Relaxed surfaces of ZnMg6B30Hf11Cd3Na (P31m)

Miller indices refer to the conventional cell with roughly a = 5.4 Å, c = 25.3 Å. A slab's termination, or an adsorbate's site, needn't be the most stable one. Unless it was free, the lattice is the bulk crystal's, which may come from another functional.

A (10-11) slab (150 B, 15 Cd, 55 Hf, 30 Mg, 5 Na and 5 Zn atoms), relaxed in r2SCAN with the first 58 atoms held:
260
Lattice="5.3992 0 0 2.6996 25.905 0 0 0 37.7204" pbc="T T F"
B 1.798 3.476 16.381
B 3.602 3.476 16.381
Hf 2.7 12.343 16.423
Hf 5.399 5.205 16.698
B 4.499 14.059 16.738
B 6.299 14.057 16.737
B 1.801 6.915 17.012
B 3.599 6.915 17.012
Mg 2.7 15.758 17.05
Mg 5.399 24.037 16.985
Hf 5.399 8.641 17.329
B 3.603 25.681 17.292
B 7.196 25.681 17.292
Cd 4.491 18.25 17.493
Hf 2.7 1.466 17.597
B 1.799 10.345 17.641
B 3.6 10.344 17.641
B 0.899 3.195 17.912
B 4.5 3.195 17.912
Hf 5.399 12.058 17.956
Hf 2.7 4.908 18.228
B 1.8 13.778 18.271
B 3.599 13.776 18.271
B 0.9 6.634 18.546
B 4.499 6.633 18.546
Mg 2.7 23.755 18.518
Mg 5.399 15.478 18.583
B 4.496 25.401 18.814
B 6.302 25.402 18.814
Hf 2.7 8.35 18.86
Cd 7.215 17.966 19.04
Hf 5.399 1.185 19.13
B 4.5 10.064 19.174
B 6.299 10.063 19.174
B 1.801 2.913 19.449
B 3.598 2.913 19.449
Hf 2.7 11.78 19.489
Na 5.399 20.686 19.539
Hf 5.399 4.626 19.761
B 4.499 13.497 19.805
B 6.299 13.494 19.804
B 1.799 6.352 20.077
B 3.6 6.352 20.077
Mg 2.7 15.195 20.116
Zn 5.399 23.561 20.067
Hf 5.399 8.068 20.393
B 3.593 25.119 20.353
B 7.206 25.119 20.352
Cd 4.491 17.682 20.587
Mg 2.7 0.904 20.663
B 1.8 9.782 20.708
B 3.599 9.782 20.707
B 0.902 2.632 20.98
B 4.497 2.632 20.98
Hf 5.399 11.499 21.022
Hf 2.7 4.361 21.297
B 1.799 13.216 21.337
B 3.6 13.213 21.336
Hf 5.398 7.019 7.522
Mg 2.7 0.294 7.613
Mg 2.665 17.21 7.679
B 1.828 8.544 7.813
B 3.568 8.544 7.813
B 4.615 15.887 7.809
B 6.154 15.861 7.81
Hf 5.396 10.342 8.029
B 0.828 1.555 8.174
B 4.57 1.555 8.175
Hf 2.699 3.272 8.356
B 1.829 12.001 8.445
B 3.56 12 8.445
Hf 5.389 13.686 8.622
B 0.872 5.04 8.737
B 4.525 5.04 8.737
Hf 2.698 6.622 9.016
B 1.816 15.435 9.044
B 3.566 15.44 9.043
B 0.892 8.35 9.327
B 4.503 8.35 9.327
Mg 2.698 25.544 9.301
Mg 5.417 17.282 9.477
B 1.818 1.366 9.633
B 3.581 1.366 9.633
Hf 2.697 10.026 9.584
Hf 5.399 3.004 9.898
B 4.499 11.737 9.926
B 6.292 11.737 9.925
Cd 2.124 19.539 9.868
Na 5.467 22.46 10.079
B 1.8 4.666 10.237
B 3.598 4.667 10.236
Hf 2.696 13.428 10.22
Hf 5.398 6.365 10.592
B 4.514 15.132 10.587
B 6.277 15.132 10.586
Zn 5.4 25.417 10.737
B 1.799 8.051 10.877
B 3.597 8.051 10.877
Mg 2.717 16.81 10.888
B 0.885 0.969 11.142
B 4.514 0.97 11.142
Hf 5.397 9.756 11.189
Cd 4.704 19.476 11.422
Mg 2.699 2.674 11.472
B 1.796 11.457 11.487
B 3.598 11.457 11.487
B 0.901 4.361 11.792
B 4.497 4.361 11.792
Hf 5.398 13.156 11.793
Cd 2.772 21.838 11.801
Hf 2.699 6.077 12.123
B 1.8 14.845 12.103
B 3.598 14.846 12.104
Mg 2.699 24.798 12.329
B 0.899 7.778 12.423
B 4.499 7.778 12.423
Mg 5.41 16.556 12.422
B 1.796 0.606 12.663
B 3.602 0.606 12.663
Hf 2.698 9.48 12.733
Hf 5.399 2.339 13.004
B 4.498 11.181 13.034
B 6.299 11.18 13.034
Cd 7.261 19.11 13.03
B 1.799 4.054 13.319
B 3.599 4.055 13.319
Hf 2.699 12.889 13.35
Hf 5.399 5.764 13.649
B 4.504 14.587 13.656
B 6.294 14.585 13.655
Mg 5.397 24.566 13.901
B 1.799 7.487 13.955
B 3.599 7.487 13.955
Mg 2.704 16.275 13.952
B 0.899 0.32 14.192
B 4.5 0.319 14.192
Hf 5.399 9.2 14.268
Hf 2.7 2.025 14.519
Cd 4.521 18.789 14.459
B 1.8 10.906 14.573
B 3.598 10.905 14.573
B 0.898 3.759 14.852
B 4.5 3.759 14.852
Hf 5.398 12.618 14.889
Hf 2.699 5.471 15.167
B 1.8 14.328 15.197
B 3.599 14.325 15.196
Na 2.721 21.521 15.218
B 0.899 7.201 15.486
B 4.5 7.201 15.486
Mg 5.402 16.011 15.491
Zn 2.701 24.413 15.52
B 1.807 0.05 15.74
B 3.592 0.05 15.74
Hf 2.699 8.92 15.8
Cd 7.186 18.518 16.018
Mg 5.399 1.74 16.058
B 4.499 10.627 16.11
B 6.298 10.626 16.11
B 0.898 6.063 21.608
B 4.5 6.063 21.608
Mg 2.691 23.187 21.573
Mg 5.398 14.909 21.679
Hf 2.699 7.783 21.924
B 4.495 24.861 21.872
B 6.301 24.863 21.873
Cd 7.189 17.302 22.129
Hf 5.398 0.644 22.194
B 4.498 9.49 22.236
B 6.298 9.489 22.236
B 1.8 2.354 22.515
B 3.598 2.353 22.515
Hf 2.698 11.211 22.556
Hf 5.399 4.058 22.827
B 4.501 12.932 22.882
B 6.299 12.93 22.883
Mg 5.4 22.921 23.043
B 1.798 5.775 23.146
B 3.599 5.775 23.147
Mg 2.716 14.629 23.223
B 3.603 24.584 23.379
B 7.194 24.595 23.381
Hf 5.398 7.485 23.452
Hf 2.698 0.36 23.72
B 1.798 9.196 23.769
B 3.598 9.196 23.769
Cd 4.562 17.335 23.79
Na 7.227 19.9 23.948
B 0.898 2.077 24.06
B 4.499 2.077 24.059
Hf 5.398 10.916 24.081
Hf 2.698 3.775 24.367
B 1.797 12.628 24.419
B 3.603 12.627 24.417
Zn 2.675 22.751 24.504
B 0.898 5.49 24.685
B 4.498 5.49 24.685
Mg 5.411 14.347 24.797
B 4.513 24.271 24.893
B 6.292 24.287 24.894
Hf 2.697 7.197 24.986
Mg 5.402 0.072 25.24
B 4.496 8.893 25.298
B 6.296 8.893 25.298
Cd 1.977 16.823 25.381
B 1.798 1.783 25.607
B 3.6 1.786 25.607
Hf 2.695 10.61 25.605
Hf 5.398 3.513 25.924
B 4.502 12.308 25.95
B 6.295 12.308 25.95
Mg 5.429 22.26 26.031
Cd 4.235 19.392 26.107
B 1.798 5.201 26.232
B 3.597 5.201 26.233
Mg 2.725 13.94 26.313
B 3.603 23.974 26.39
B 7.217 23.979 26.392
Hf 5.396 6.907 26.533
B 1.795 8.612 26.842
B 3.595 8.612 26.843
Hf 5.404 25.672 26.778
Cd 4.7 16.512 27.02
B 0.89 1.484 27.14
B 4.508 1.484 27.14
Hf 5.394 10.288 27.126
Mg 2.8 21.869 27.388
Hf 2.698 3.206 27.492
B 1.785 11.97 27.485
B 3.603 11.977 27.491
B 0.892 4.92 27.789
B 4.502 4.921 27.788
B 4.52 23.622 27.9
B 6.307 23.619 27.9
Mg 5.39 13.613 27.956
Hf 2.696 6.628 28.135
Na 6.764 18.944 28.11
Hf 2.704 25.255 28.318
B 0.885 8.3 28.391
B 4.505 8.303 28.391
Cd 2.095 15.782 28.416
B 1.815 1.178 28.698
B 3.583 1.177 28.696
Hf 2.692 10.028 28.716
B 4.531 11.592 28.985
B 6.247 11.57 28.978
Hf 5.397 2.954 29.075
B 7.305 23.066 29.236
B 1.84 4.653 29.26
B 3.555 4.653 29.26
B 3.536 23.109 29.259
Mg 2.657 12.987 29.568
Hf 5.394 6.318 29.677
Zn 5.415 22.343 29.77
B 1.822 8.107 29.897
B 3.567 8.106 29.899
Mg 5.39 25.105 29.86
B 0.769 0.88 29.972
B 4.625 0.877 29.97
Hf 5.393 9.637 30.201

A (20-21) slab (150 B, 15 Cd, 55 Hf, 30 Mg, 5 Na and 5 Zn atoms), relaxed in r2SCAN with the first 104 atoms held:
260
Lattice="5.3992 0 0 2.6996 51.1731 0 0 0 27.6671" pbc="T T F"
B 1.796 26.856 11.527
B 3.603 26.857 11.527
Hf 2.7 10.03 11.554
B 0.9 11.755 11.713
B 4.499 11.756 11.713
Hf 5.399 28.567 11.69
Cd 4.491 45.128 11.659
Hf 2.7 13.49 11.872
B 1.801 30.316 11.852
B 3.598 30.317 11.852
B 0.899 15.229 12.031
B 4.5 15.231 12.032
Hf 5.399 32.051 12.01
Mg 2.7 16.952 12.189
B 1.799 33.798 12.169
B 3.6 33.798 12.169
Mg 2.7 50.706 12.156
B 1.796 1.197 12.315
B 3.603 1.198 12.315
Hf 5.399 35.535 12.329
Cd 4.516 19.471 12.421
Hf 5.399 2.909 12.466
B 3.599 37.27 12.489
B 7.199 37.271 12.489
B 1.801 4.659 12.625
B 3.598 4.659 12.625
Hf 5.399 39.009 12.648
Na 2.7 22.225 12.673
Hf 5.399 6.393 12.786
B 3.6 40.744 12.807
B 7.199 40.747 12.807
B 1.799 8.14 12.947
B 3.6 8.14 12.947
Zn 2.7 25.136 12.94
Mg 5.399 42.466 12.965
Hf 5.399 9.878 13.106
B 4.506 26.713 13.085
B 6.292 26.714 13.085
Mg 2.7 28.424 13.242
Cd 7.191 44.988 13.183
B 1.8 11.613 13.265
B 3.599 11.612 13.264
Hf 5.399 13.351 13.424
B 4.497 30.174 13.403
B 6.301 30.174 13.403
B 1.799 15.089 13.584
B 3.6 15.086 13.584
Hf 2.7 31.925 13.563
Mg 5.399 16.809 13.741
B 4.5 33.656 13.722
B 6.298 33.656 13.722
Mg 5.399 50.563 13.708
B 0.903 1.057 13.855
B 4.496 1.056 13.855
Hf 2.7 35.403 13.883
Hf 2.7 2.766 14.018
Cd 1.792 19.328 13.987
B 4.499 37.129 14.041
B 6.299 37.128 14.041
B 0.899 4.516 14.181
B 4.5 4.516 14.181
Hf 2.7 38.863 14.2
Hf 2.7 6.251 14.338
B 4.5 40.604 14.36
B 6.299 40.602 14.36
B 0.9 7.998 14.497
B 4.499 7.998 14.497
Mg 5.399 24.905 14.484
Mg 2.7 42.325 14.518
B 1.796 26.57 14.643
B 3.603 26.571 14.643
Hf 2.7 9.735 14.658
Cd 4.516 44.844 14.749
B 0.9 11.47 14.817
B 4.5 11.471 14.817
Hf 5.399 28.282 14.794
Hf 2.7 13.209 14.976
B 1.801 30.032 14.953
B 3.598 30.032 14.953
Na 2.7 47.598 15.001
B 0.9 14.944 15.135
B 4.499 14.947 15.135
Hf 5.399 31.766 15.114
Mg 2.7 16.666 15.294
B 1.799 33.513 15.275
B 3.6 33.513 15.275
Zn 2.7 50.509 15.269
B 1.806 0.913 15.413
B 3.593 0.914 15.413
Hf 5.399 35.251 15.434
Cd 4.491 19.188 15.511
Mg 5.399 2.624 15.57
B 3.599 36.985 15.593
B 7.199 36.986 15.593
B 1.798 4.374 15.731
B 3.602 4.374 15.731
Hf 5.399 38.724 15.752
Hf 5.399 6.125 15.892
B 3.6 40.459 15.912
B 7.199 40.462 15.912
Mg 2.7 24.763 16.037
B 1.801 7.855 16.05
B 3.599 7.856 16.05
Mg 5.399 42.182 16.07
Mg 2.699 0.43 7.221
B 0.819 1.611 7.772
B 4.579 1.61 7.772
Hf 2.7 3.468 7.755
Zn 5.399 26.426 7.802
B 0.86 5.095 8.015
B 4.54 5.095 8.016
Hf 2.7 6.887 8.049
B 0.867 8.589 8.307
B 4.533 8.588 8.307
Hf 2.7 10.307 8.353
Mg 5.4 29.101 8.423
B 1.889 26.923 8.545
B 3.509 26.922 8.546
B 0.868 12.031 8.631
B 4.532 12.03 8.633
Hf 2.702 13.708 8.679
Mg 2.702 16.902 8.706
B 1.877 30.635 8.842
B 3.522 30.635 8.842
Hf 5.4 32.438 8.83
B 0.822 15.471 9.004
B 4.581 15.469 9.006
B 1.834 34.093 9.093
B 3.565 34.093 9.093
Hf 5.4 35.829 9.142
Mg 2.701 51.01 9.114
B 1.824 1.608 9.209
B 3.574 1.607 9.21
Hf 5.399 3.255 9.355
B 3.57 37.556 9.41
B 7.231 37.555 9.41
B 1.812 5.013 9.505
B 3.587 5.012 9.506
Cd 4.137 19.543 9.501
Na 5.746 22.284 9.49
Hf 5.402 39.223 9.463
Mg 5.411 42.435 9.526
Hf 5.399 6.716 9.641
B 1.809 8.441 9.796
B 3.59 8.441 9.797
B 3.524 41.019 9.795
B 7.29 41.025 9.803
Hf 5.399 10.167 9.952
Mg 2.696 25.196 9.951
B 4.512 26.972 9.986
B 6.286 26.976 9.987
B 1.809 11.89 10.127
B 3.592 11.888 10.128
Hf 2.699 28.719 10.076
Hf 5.401 13.598 10.297
B 4.51 30.494 10.281
B 6.289 30.494 10.281
Cd 7.086 45.222 10.292
B 1.815 15.307 10.448
B 3.585 15.302 10.447
Hf 2.7 32.241 10.426
Mg 5.39 17.034 10.537
B 4.508 33.958 10.591
B 6.291 33.958 10.591
Zn 5.394 51.011 10.585
Cd 1.571 19.521 10.725
Hf 2.7 35.691 10.732
Na 5.332 48.057 10.683
B 0.89 1.396 10.764
B 4.508 1.393 10.764
Mg 2.7 3.118 10.923
B 4.51 37.406 10.906
B 6.291 37.404 10.906
B 0.899 4.838 11.077
B 4.5 4.839 11.077
Hf 2.703 39.12 11.068
Hf 2.7 6.582 11.236
B 4.518 40.826 11.232
B 6.289 40.826 11.232
Mg 2.716 42.587 11.34
B 0.903 8.291 11.379
B 4.496 8.292 11.379
Mg 5.405 25.148 11.424
Cd 2.485 21.734 15.796
Hf 5.398 9.585 16.206
B 4.51 26.444 16.201
B 6.29 26.446 16.202
B 1.794 11.31 16.377
B 3.601 11.31 16.378
Hf 2.701 28.17 16.413
Cd 7.271 44.707 16.385
Hf 5.395 13.029 16.526
B 4.51 29.932 16.535
B 6.289 29.932 16.535
B 1.805 14.759 16.689
B 3.589 14.761 16.69
Hf 2.7 31.678 16.702
Mg 5.36 50.173 16.766
Mg 5.416 16.427 16.869
B 4.508 33.388 16.857
B 6.29 33.388 16.857
B 0.88 0.825 16.977
B 4.529 0.816 16.977
Hf 2.698 35.123 17.035
Hf 2.708 2.497 17.13
Cd 1.889 19.088 17.231
B 4.507 36.835 17.173
B 6.287 36.834 17.173
B 0.89 4.249 17.303
B 4.517 4.249 17.304
Hf 2.694 38.56 17.332
Hf 2.701 5.964 17.484
B 4.51 40.263 17.465
B 6.279 40.269 17.468
B 0.891 7.696 17.64
B 4.507 7.697 17.64
Na 5.189 21.984 17.591
B 1.885 26.203 17.648
B 3.515 26.197 17.649
Mg 2.714 42.074 17.687
Hf 2.697 9.424 17.814
Cd 4.633 44.546 17.817
B 0.886 11.148 17.957
B 4.503 11.148 17.956
B 1.877 29.827 17.978
B 3.524 29.827 17.978
Cd 3.835 47.44 17.981
Hf 2.691 12.864 18.114
Mg 5.401 28.24 18.125
B 4.504 14.555 18.249
Zn 5.402 25.506 18.231
B 0.88 14.562 18.253
Hf 5.399 31.576 18.315
B 3.516 0.544 18.364
B 1.893 0.585 18.377
B 1.834 33.254 18.354
B 3.564 33.255 18.355
Mg 2.696 16.369 18.482
Cd 4.728 18.592 18.614
Hf 5.399 34.967 18.622
Mg 2.742 50.302 18.59
Hf 5.409 2.392 18.733
B 3.566 36.719 18.673
B 7.225 36.719 18.673
B 1.845 4.063 18.783
B 3.564 4.064 18.782
Hf 5.392 38.363 18.916
B 3.507 40.221 18.907
B 7.278 40.246 18.905
Hf 5.399 5.835 19.071
B 1.833 7.566 19.132
B 3.566 7.566 19.132
Hf 5.397 9.261 19.407
Mg 5.369 41.537 19.405
B 1.824 11.018 19.454
B 3.563 11.02 19.454
Hf 5.389 12.675 19.704
B 1.872 14.53 19.693
B 3.505 14.502 19.695
Mg 5.357 15.853 20.182

A (10-12) slab (90 B, 9 Cd, 33 Hf, 18 Mg, 3 Na and 3 Zn atoms), relaxed in r2SCAN with the first 54 atoms held:
156
Lattice="5.3992 0 0 0 27.1415 0 0 0 27.9111" pbc="T T F"
Hf 0 7.701 11.632
Hf 2.7 3.879 11.89
B 0.899 13.148 11.971
B 4.5 13.15 11.972
Cd 1.792 17.689 11.963
Mg 0 0.057 12.147
B 1.8 9.337 12.232
B 3.599 9.336 12.232
Mg 2.7 23.479 12.442
B 0.9 5.526 12.493
B 4.499 5.526 12.493
Mg 2.7 14.772 12.567
B 1.798 1.707 12.753
B 3.602 1.707 12.753
Hf 0 10.975 12.834
B 0.903 25.047 13.024
B 4.496 25.047 13.024
Hf 2.7 7.164 13.095
Hf 0 3.357 13.358
B 1.799 12.613 13.436
B 3.6 12.611 13.435
Cd 4.516 17.147 13.439
Hf 2.7 26.661 13.61
B 0.9 8.799 13.696
B 4.5 8.8 13.696
Mg 0 22.942 13.905
B 1.801 4.989 13.957
B 3.599 4.989 13.957
Mg 0 14.235 14.03
B 0.899 1.171 14.214
B 4.5 1.17 14.214
Hf 2.7 10.438 14.297
Na 2.7 19.744 14.392
B 1.796 24.514 14.476
B 3.603 24.514 14.476
Hf 0 6.636 14.562
Hf 2.7 2.805 14.816
B 0.9 12.074 14.897
B 4.499 12.077 14.898
Cd 1.792 16.606 14.915
Hf 0 26.124 15.073
B 1.799 8.263 15.159
B 3.6 8.262 15.159
B 0.9 4.452 15.421
B 4.499 4.451 15.421
Zn 2.7 22.487 15.399
Mg 2.7 13.698 15.493
B 1.801 0.632 15.681
B 3.598 0.632 15.681
Hf 0 9.898 15.759
B 0.893 23.975 15.945
B 4.506 23.975 15.945
Hf 2.7 6.09 16.022
Hf 0 2.268 16.279
Hf 5.399 5.597 7.556
Mg 2.7 1.807 7.797
B 1.908 14.888 7.888
B 3.452 14.861 7.883
B 0.776 10.969 8.006
B 4.611 10.967 8.007
Mg 5.355 16.246 7.986
Mg 0.002 25.563 7.966
B 1.823 7.073 8.115
B 3.573 7.073 8.115
B 0.86 3.449 8.406
B 4.539 3.449 8.405
Hf 2.684 12.646 8.42
Hf 5.396 8.752 8.592
B 1.849 26.79 8.681
B 3.551 26.788 8.68
Hf 2.699 4.969 8.921
B 0.863 14.267 9.048
B 4.509 14.265 9.051
Hf 0 1.231 9.165
B 1.816 10.429 9.227
B 3.574 10.427 9.226
Mg 2.697 24.687 9.469
B 0.894 6.608 9.565
B 4.504 6.607 9.565
Na 0.16 21.597 9.571
B 1.795 2.836 9.823
B 3.604 2.836 9.823
Mg 2.706 15.983 9.755
Hf 5.393 12.106 9.914
Hf 2.698 8.244 10.097
B 0.894 26.269 10.11
B 4.506 26.267 10.11
Cd 4.655 18.285 10.273
Hf 0 4.451 10.462
B 1.811 13.685 10.53
B 3.576 13.688 10.529
Hf 2.7 0.667 10.713
B 0.893 9.876 10.731
B 4.501 9.875 10.731
Zn 0.001 24.279 10.885
B 1.8 6.063 11.027
B 3.598 6.063 11.027
Mg 0.003 15.318 11.087
B 0.897 2.266 11.288
B 4.503 2.266 11.288
Hf 2.698 11.507 11.339
Cd 2.941 20.592 11.353
B 3.593 25.626 11.55
B 1.807 25.627 11.551
Cd 0.194 20.269 12.49
B 1.805 11.505 16.371
B 3.593 11.508 16.374
Cd 4.497 15.927 16.453
B 0.896 7.716 16.626
B 4.499 7.716 16.626
Mg 2.7 25.627 16.551
Mg 0.012 21.831 16.745
B 1.798 3.916 16.881
B 3.6 3.916 16.882
Mg 0.016 13.034 16.971
B 0.89 0.121 17.173
B 4.509 0.122 17.173
Hf 2.695 9.308 17.204
B 1.823 23.493 17.413
B 3.578 23.491 17.413
Hf 5.398 5.544 17.48
Na 0.434 18.484 17.628
Hf 2.699 1.775 17.825
B 0.907 10.916 17.846
B 4.482 10.911 17.839
Cd 1.872 15.38 17.852
Hf 0 25.005 17.988
B 1.8 7.155 18.096
B 3.595 7.151 18.096
Mg 2.709 21.305 18.132
B 0.894 3.383 18.346
B 4.503 3.384 18.346
Mg 2.69 12.464 18.556
Hf 5.394 8.762 18.734
B 1.823 26.707 18.654
B 3.575 26.706 18.654
B 0.893 22.846 18.798
B 4.51 22.844 18.797
Hf 2.698 5.015 18.977
B 3.553 10.265 19.238
Hf 5.398 1.255 19.322
B 1.828 10.286 19.251
Cd 4.779 14.538 19.33
Hf 2.7 24.587 19.504
B 0.882 6.589 19.555
B 4.511 6.591 19.555
B 1.819 2.916 19.804
B 3.578 2.915 19.803
B 0.782 26.196 19.879
B 4.618 26.196 19.879
Hf 2.695 8.171 20.092
Mg 5.351 11.585 20.052
B 1.917 22.325 20.114
B 3.487 22.326 20.115
Hf 5.397 4.367 20.36
Zn 0.002 22.369 20.91

A (20-21) slab (150 B, 15 Cd, 55 Hf, 30 Mg, 5 Na and 5 Zn atoms), relaxed in r2SCAN with the first 94 atoms held:
260
Lattice="5.3992 0 0 2.6996 51.1731 0 0 0 26.516" pbc="T T F"
Hf 2.7 6.552 11.235
B 4.499 40.889 11.256
B 6.299 40.887 11.256
B 0.899 8.283 11.394
B 4.5 8.283 11.394
Mg 5.399 25.19 11.38
Mg 2.7 42.609 11.413
B 1.796 26.856 11.527
B 3.603 26.857 11.527
Hf 2.7 10.03 11.554
B 0.9 11.755 11.713
B 4.499 11.756 11.713
Hf 5.399 28.567 11.69
Cd 4.491 45.128 11.659
Hf 2.7 13.49 11.872
B 1.801 30.316 11.852
B 3.598 30.317 11.852
B 0.899 15.229 12.031
B 4.5 15.231 12.032
Hf 5.399 32.051 12.01
Mg 2.7 16.952 12.189
B 1.799 33.798 12.169
B 3.6 33.798 12.169
Mg 2.7 50.706 12.156
B 1.796 1.197 12.315
B 3.603 1.198 12.315
Hf 5.399 35.535 12.329
Cd 4.516 19.471 12.421
Hf 5.399 2.909 12.466
B 3.599 37.27 12.489
B 7.199 37.271 12.489
B 1.801 4.659 12.625
B 3.598 4.659 12.625
Hf 5.399 39.009 12.648
Na 2.7 22.225 12.673
Hf 5.399 6.393 12.786
B 3.6 40.744 12.807
B 7.199 40.747 12.807
B 1.799 8.14 12.947
B 3.6 8.14 12.947
Zn 2.7 25.136 12.94
Mg 5.399 42.466 12.965
Hf 5.399 9.878 13.106
B 4.506 26.713 13.085
B 6.292 26.714 13.085
Mg 2.7 28.424 13.242
Cd 7.191 44.988 13.183
B 1.8 11.613 13.265
B 3.599 11.612 13.264
Hf 5.399 13.351 13.424
B 4.497 30.174 13.403
B 6.301 30.174 13.403
B 1.799 15.089 13.584
B 3.6 15.086 13.584
Hf 2.7 31.925 13.563
Mg 5.399 16.809 13.741
B 4.5 33.656 13.722
B 6.298 33.656 13.722
Mg 5.399 50.563 13.708
B 0.903 1.057 13.855
B 4.496 1.056 13.855
Hf 2.7 35.403 13.883
Hf 2.7 2.766 14.018
Cd 1.792 19.328 13.987
B 4.499 37.129 14.041
B 6.299 37.128 14.041
B 0.899 4.516 14.181
B 4.5 4.516 14.181
Hf 2.7 38.863 14.2
Hf 2.7 6.251 14.338
B 4.5 40.604 14.36
B 6.299 40.602 14.36
B 0.9 7.998 14.497
B 4.499 7.998 14.497
Mg 5.399 24.905 14.484
Mg 2.7 42.325 14.518
B 1.796 26.57 14.643
B 3.603 26.571 14.643
Hf 2.7 9.735 14.658
Cd 4.516 44.844 14.749
B 0.9 11.47 14.817
B 4.5 11.471 14.817
Hf 5.399 28.282 14.794
Hf 2.7 13.209 14.976
B 1.801 30.032 14.953
B 3.598 30.032 14.953
Na 2.7 47.598 15.001
B 0.9 14.944 15.135
B 4.499 14.947 15.135
Hf 5.399 31.766 15.114
Mg 2.7 16.666 15.294
B 1.799 33.513 15.275
B 3.6 33.513 15.275
Zn 2.7 50.509 15.269
Mg 2.699 0.407 7.235
Mg 5.403 16.92 7.43
Hf 2.701 36.078 7.626
B 4.619 34.268 7.66
B 6.178 34.267 7.661
B 0.817 1.585 7.78
B 4.582 1.585 7.78
Hf 2.699 3.462 7.762
Zn 5.399 26.411 7.793
B 4.519 37.725 7.857
B 6.282 37.725 7.857
Hf 2.703 39.401 7.917
Mg 2.708 42.578 7.92
B 0.86 5.09 8.016
B 4.539 5.089 8.015
Hf 2.699 6.878 8.052
Cd 1.246 19.39 8.226
B 4.585 41.156 8.241
B 6.225 41.156 8.237
B 0.865 8.577 8.314
B 4.534 8.577 8.315
Hf 2.698 10.294 8.367
Mg 5.399 29.077 8.423
B 1.889 26.915 8.541
B 3.509 26.914 8.542
B 0.865 12.034 8.629
B 4.53 12.033 8.629
Hf 2.696 13.685 8.689
Mg 2.688 16.846 8.704
Cd 4.177 45.192 8.728
B 1.876 30.625 8.846
B 3.524 30.625 8.846
Hf 5.399 32.338 8.824
B 0.845 15.444 9.001
B 4.554 15.465 8.995
B 1.823 34.11 8.971
B 3.577 34.11 8.971
Cd 3.974 19.556 9.148
Mg 2.7 50.986 9.127
B 1.825 1.599 9.213
B 3.574 1.599 9.213
Hf 5.4 35.895 9.2
Hf 5.399 3.247 9.353
B 3.592 37.571 9.368
B 7.21 37.572 9.367
B 1.812 5 9.505
B 3.587 5 9.505
Hf 5.403 39.271 9.519
Hf 5.399 6.707 9.643
Na 5.623 22.231 9.71
B 3.589 40.976 9.68
B 7.216 40.975 9.68
B 1.809 8.432 9.808
B 3.59 8.432 9.808
Mg 5.402 42.696 9.79
Hf 5.398 10.165 9.954
Mg 2.697 25.198 9.959
B 4.509 26.977 9.982
B 6.289 26.979 9.983
Cd 7.007 45.189 10.033
B 1.808 11.88 10.129
B 3.589 11.878 10.129
Hf 2.7 28.715 10.076
Hf 5.398 13.602 10.29
B 4.503 30.467 10.297
B 6.295 30.467 10.297
Hf 2.7 32.226 10.432
B 1.808 15.291 10.463
B 3.588 15.291 10.46
Na 5.358 48.053 10.536
Mg 5.401 17.071 10.578
B 4.505 33.938 10.582
B 6.294 33.937 10.582
Zn 5.399 50.998 10.597
B 0.889 1.39 10.767
B 4.51 1.39 10.767
Hf 2.7 35.679 10.756
Mg 2.7 3.111 10.92
B 4.494 37.415 10.94
B 6.306 37.414 10.94
B 0.897 4.83 11.077
B 4.502 4.83 11.077
Cd 1.762 19.636 11.072
Hf 2.7 39.137 11.099
Cd 4.411 19.192 15.346
B 1.809 0.964 15.414
B 3.591 0.964 15.414
Hf 5.399 35.24 15.426
Mg 5.399 2.677 15.564
B 3.607 36.967 15.594
B 7.191 36.968 15.594
B 1.803 4.412 15.722
B 3.596 4.412 15.722
Hf 5.399 38.705 15.77
Hf 5.399 6.143 15.872
Mg 2.701 24.657 15.879
B 3.586 40.424 15.927
B 7.211 40.422 15.927
B 1.802 7.874 16.093
B 3.598 7.873 16.093
B 4.512 26.417 16.187
B 6.287 26.419 16.186
Mg 5.398 42.073 16.162
Hf 5.399 9.564 16.274
Cd 7.092 44.583 16.342
B 1.808 11.316 16.391
B 3.592 11.315 16.39
Na 5.621 21.931 16.401
Hf 2.7 28.129 16.412
B 4.511 29.917 16.531
B 6.288 29.917 16.531
Hf 5.401 13.011 16.553
B 1.813 14.727 16.703
B 3.59 14.727 16.702
Hf 2.7 31.658 16.703
Mg 5.399 50.302 16.75
Mg 5.396 16.442 16.926
B 4.507 33.371 16.857
B 6.291 33.37 16.857
B 0.876 0.88 16.97
B 4.524 0.881 16.97
Hf 2.699 35.089 17.036
Cd 1.502 18.962 17.092
Hf 2.7 2.554 17.158
B 4.509 36.803 17.171
B 6.289 36.803 17.172
B 0.892 4.272 17.272
B 4.507 4.272 17.272
Hf 2.699 38.479 17.316
Hf 2.699 6.01 17.459
B 4.517 40.226 17.536
B 6.281 40.225 17.537
B 0.873 7.625 17.612
B 4.526 7.625 17.612
B 1.888 26.076 17.589
B 3.513 26.078 17.589
Cd 4.363 44.614 17.598
Hf 2.699 9.477 17.839
Mg 2.691 42.006 17.753
B 0.875 11.147 17.897
B 4.524 11.147 17.897
B 1.877 29.79 17.968
B 3.522 29.79 17.968
Hf 2.7 12.83 18.146
Mg 5.399 28.202 18.097
B 0.823 14.63 18.155
B 4.584 14.632 18.152
Cd 4.118 18.785 18.208
Zn 5.399 25.445 18.23
Hf 5.399 31.557 18.316
B 1.881 0.638 18.392
B 3.519 0.638 18.392
B 1.831 33.225 18.353
B 3.568 33.225 18.354
Hf 5.399 34.939 18.631
Hf 5.399 2.449 18.727
Mg 2.703 15.975 18.695
B 3.576 36.665 18.679
B 7.222 36.664 18.679
Mg 2.7 50.538 18.712
B 1.829 4.161 18.789
B 3.57 4.161 18.789
B 3.472 40.126 18.85
B 7.325 40.128 18.848
Hf 5.399 5.762 18.949
Hf 5.398 38.296 18.912
